Relaxed structures from a DFT study of the step EtSH → SEt* + H* (EtSH dissociates at a bond to H) on bare Cu(111)

They can include metastable forms, forms that only their symmetry keeps from distorting, and reference structures, such as a clean host or a free molecule. Many lattices were held, and may come from another functional. Learned potentials proposed many of the starting structures, and made any amorphous part.

A slab (2 C, 64 Cu, 6 H and 1 S atoms), relaxed in r2SCAN+rVV10 with the first 32 atoms held:
73
Lattice="10.07 0 0 -5.035 8.7209 0 0 0 20" pbc="T T F"
Cu 0 1.454 4.75
Cu 2.518 1.454 4.75
Cu 5.035 1.454 4.75
Cu 7.553 1.454 4.75
Cu -1.259 3.634 4.75
Cu 1.259 3.634 4.75
Cu 3.776 3.634 4.75
Cu 6.294 3.634 4.75
Cu -2.517 5.814 4.75
Cu 0 5.814 4.75
Cu 2.517 5.814 4.75
Cu 5.035 5.814 4.75
Cu -3.776 7.994 4.75
Cu -1.259 7.994 4.75
Cu 1.259 7.994 4.75
Cu 3.776 7.994 4.75
Cu 1.259 0.727 6.806
Cu 3.776 0.727 6.806
Cu 6.294 0.727 6.806
Cu 8.811 0.727 6.806
Cu 0 2.907 6.806
Cu 2.517 2.907 6.806
Cu 5.035 2.907 6.806
Cu 7.552 2.907 6.806
Cu -1.259 5.087 6.806
Cu 1.259 5.087 6.806
Cu 3.776 5.087 6.806
Cu 6.294 5.087 6.806
Cu -2.518 7.267 6.806
Cu 0 7.267 6.806
Cu 2.518 7.267 6.806
Cu 5.035 7.267 6.806
Cu 2.488 0.012 8.849
Cu 5.009 0.029 8.847
Cu 7.516 0.027 8.847
Cu 10.044 0.012 8.845
Cu 1.229 2.202 8.844
Cu 6.264 2.204 8.811
Cu -0.03 4.383 8.841
Cu 2.491 4.381 8.844
Cu 1.227 6.565 8.832
Cu 3.759 2.195 8.853
Cu 8.771 2.199 8.85
Cu 5.014 4.387 8.876
Cu 7.514 4.386 8.868
Cu 3.765 6.549 8.867
Cu 6.264 6.549 8.864
Cu -1.306 6.552 8.86
Cu -0.04 1.477 10.873
Cu 2.48 1.477 10.872
Cu 5 1.477 10.921
Cu 7.509 1.48 10.911
Cu 6.257 3.613 10.89
Cu -1.261 3.656 10.859
Cu 1.22 3.653 10.88
Cu 3.701 3.653 10.865
Cu -0.023 5.842 10.87
Cu 2.457 5.842 10.87
Cu -2.509 5.858 10.947
Cu -3.815 8.041 10.861
Cu -1.278 8.041 10.857
Cu 1.217 8.002 10.869
Cu 3.717 8.044 10.862
Cu 4.945 5.856 10.968
H 6.257 2.193 11.872
S 6.268 5.732 12.774
H -4.04 8.109 13.278
H -1.582 7.65 13.497
C -3.674 7.242 13.842
C -2.26 7.45 14.335
H 5.701 7.056 14.664
H -1.89 6.57 14.865
H -2.221 8.308 15.014

A slab (2 C, 64 Cu, 6 H and 1 S atoms), relaxed in rev-vdW-DF2 with the first 32 atoms held:
73
Lattice="10.07 0 0 -5.035 8.7209 0 0 0 20" pbc="T T F"
Cu 0 1.454 4.75
Cu 2.518 1.454 4.75
Cu 5.035 1.454 4.75
Cu 7.553 1.454 4.75
Cu -1.259 3.634 4.75
Cu 1.259 3.634 4.75
Cu 3.776 3.634 4.75
Cu 6.294 3.634 4.75
Cu -2.517 5.814 4.75
Cu 0 5.814 4.75
Cu 2.517 5.814 4.75
Cu 5.035 5.814 4.75
Cu -3.776 7.994 4.75
Cu -1.259 7.994 4.75
Cu 1.259 7.994 4.75
Cu 3.776 7.994 4.75
Cu 1.259 0.727 6.806
Cu 3.776 0.727 6.806
Cu 6.294 0.727 6.806
Cu 8.811 0.727 6.806
Cu 0 2.907 6.806
Cu 2.517 2.907 6.806
Cu 5.035 2.907 6.806
Cu 7.552 2.907 6.806
Cu -1.259 5.087 6.806
Cu 1.259 5.087 6.806
Cu 3.776 5.087 6.806
Cu 6.294 5.087 6.806
Cu -2.518 7.267 6.806
Cu 0 7.267 6.806
Cu 2.518 7.267 6.806
Cu 5.035 7.267 6.806
Cu 6.267 2.2 8.847
Cu 2.493 0.012 8.882
Cu 5.013 0.027 8.885
Cu 7.519 0.024 8.885
Cu 10.045 0.012 8.879
Cu 1.232 2.2 8.881
Cu 3.762 2.195 8.891
Cu 8.774 2.198 8.889
Cu -0.027 4.381 8.878
Cu 2.494 4.379 8.882
Cu 5.017 4.385 8.915
Cu 7.518 4.383 8.907
Cu 3.768 6.548 8.908
Cu 6.267 6.547 8.902
Cu -1.303 6.55 8.901
Cu 1.23 6.562 8.868
Cu 2.486 1.475 10.95
Cu -1.258 3.652 10.938
Cu 3.711 3.651 10.944
Cu -3.81 8.04 10.923
Cu -1.275 8.036 10.933
Cu 1.225 7.999 10.949
Cu 3.727 8.038 10.944
Cu -0.033 1.474 10.956
Cu 5.002 1.472 11.005
Cu 7.52 1.474 10.999
Cu 6.263 3.613 10.96
Cu 1.227 3.651 10.964
Cu -0.018 5.837 10.951
Cu 2.467 5.838 10.951
Cu -2.509 5.853 11.033
Cu 4.959 5.85 11.058
H 6.263 2.196 11.965
S 6.28 5.703 12.892
H -4.036 8.099 13.373
H -1.563 7.65 13.599
C -3.664 7.234 13.95
C -2.246 7.451 14.443
H 5.704 7.049 14.78
H -1.869 6.569 14.985
H -2.211 8.32 15.122

A slab (2 C, 64 Cu, 6 H and 1 S atoms), relaxed in PBEsol with the first 32 atoms held:
73
Lattice="10.07 0 0 -5.035 8.7209 0 0 0 20" pbc="T T F"
Cu 0 1.454 4.75
Cu 2.518 1.454 4.75
Cu 5.035 1.454 4.75
Cu 7.553 1.454 4.75
Cu -1.259 3.634 4.75
Cu 1.259 3.634 4.75
Cu 3.776 3.634 4.75
Cu 6.294 3.634 4.75
Cu -2.517 5.814 4.75
Cu 0 5.814 4.75
Cu 2.517 5.814 4.75
Cu 5.035 5.814 4.75
Cu -3.776 7.994 4.75
Cu -1.259 7.994 4.75
Cu 1.259 7.994 4.75
Cu 3.776 7.994 4.75
Cu 1.259 0.727 6.806
Cu 3.776 0.727 6.806
Cu 6.294 0.727 6.806
Cu 8.811 0.727 6.806
Cu 0 2.907 6.806
Cu 2.517 2.907 6.806
Cu 5.035 2.907 6.806
Cu 7.552 2.907 6.806
Cu -1.259 5.087 6.806
Cu 1.259 5.087 6.806
Cu 3.776 5.087 6.806
Cu 6.294 5.087 6.806
Cu -2.518 7.267 6.806
Cu 0 7.267 6.806
Cu 2.518 7.267 6.806
Cu 5.035 7.267 6.806
Cu 5.006 0.03 8.849
Cu 7.514 0.028 8.848
Cu 10.043 0.012 8.849
Cu 1.227 2.202 8.845
Cu 6.262 2.206 8.816
Cu -0.032 4.384 8.843
Cu 2.489 4.382 8.846
Cu 1.225 6.567 8.833
Cu 2.485 0.012 8.853
Cu 3.755 2.197 8.853
Cu 8.77 2.2 8.851
Cu 5.012 4.388 8.878
Cu 7.513 4.388 8.871
Cu -1.307 6.554 8.862
Cu 3.762 6.551 8.868
Cu 6.262 6.55 8.868
Cu -0.041 1.476 10.877
Cu 2.476 1.477 10.874
Cu 4.997 1.48 10.921
Cu 7.508 1.483 10.914
Cu 6.255 3.624 10.901
Cu -1.265 3.655 10.863
Cu 1.219 3.654 10.882
Cu 3.701 3.652 10.869
Cu -0.024 5.842 10.872
Cu 2.455 5.843 10.87
Cu -3.818 8.036 10.875
Cu -1.28 8.042 10.866
Cu 1.215 8.007 10.872
Cu 3.714 8.045 10.867
Cu -2.508 5.858 10.954
Cu 4.94 5.854 10.973
H 6.253 2.198 11.865
S 6.263 5.75 12.76
H -4.025 8.135 13.25
H -1.575 7.628 13.527
C -3.684 7.255 13.832
C -2.281 7.435 14.359
H 5.655 7.078 14.639
H -1.933 6.538 14.897
H -2.239 8.295 15.049
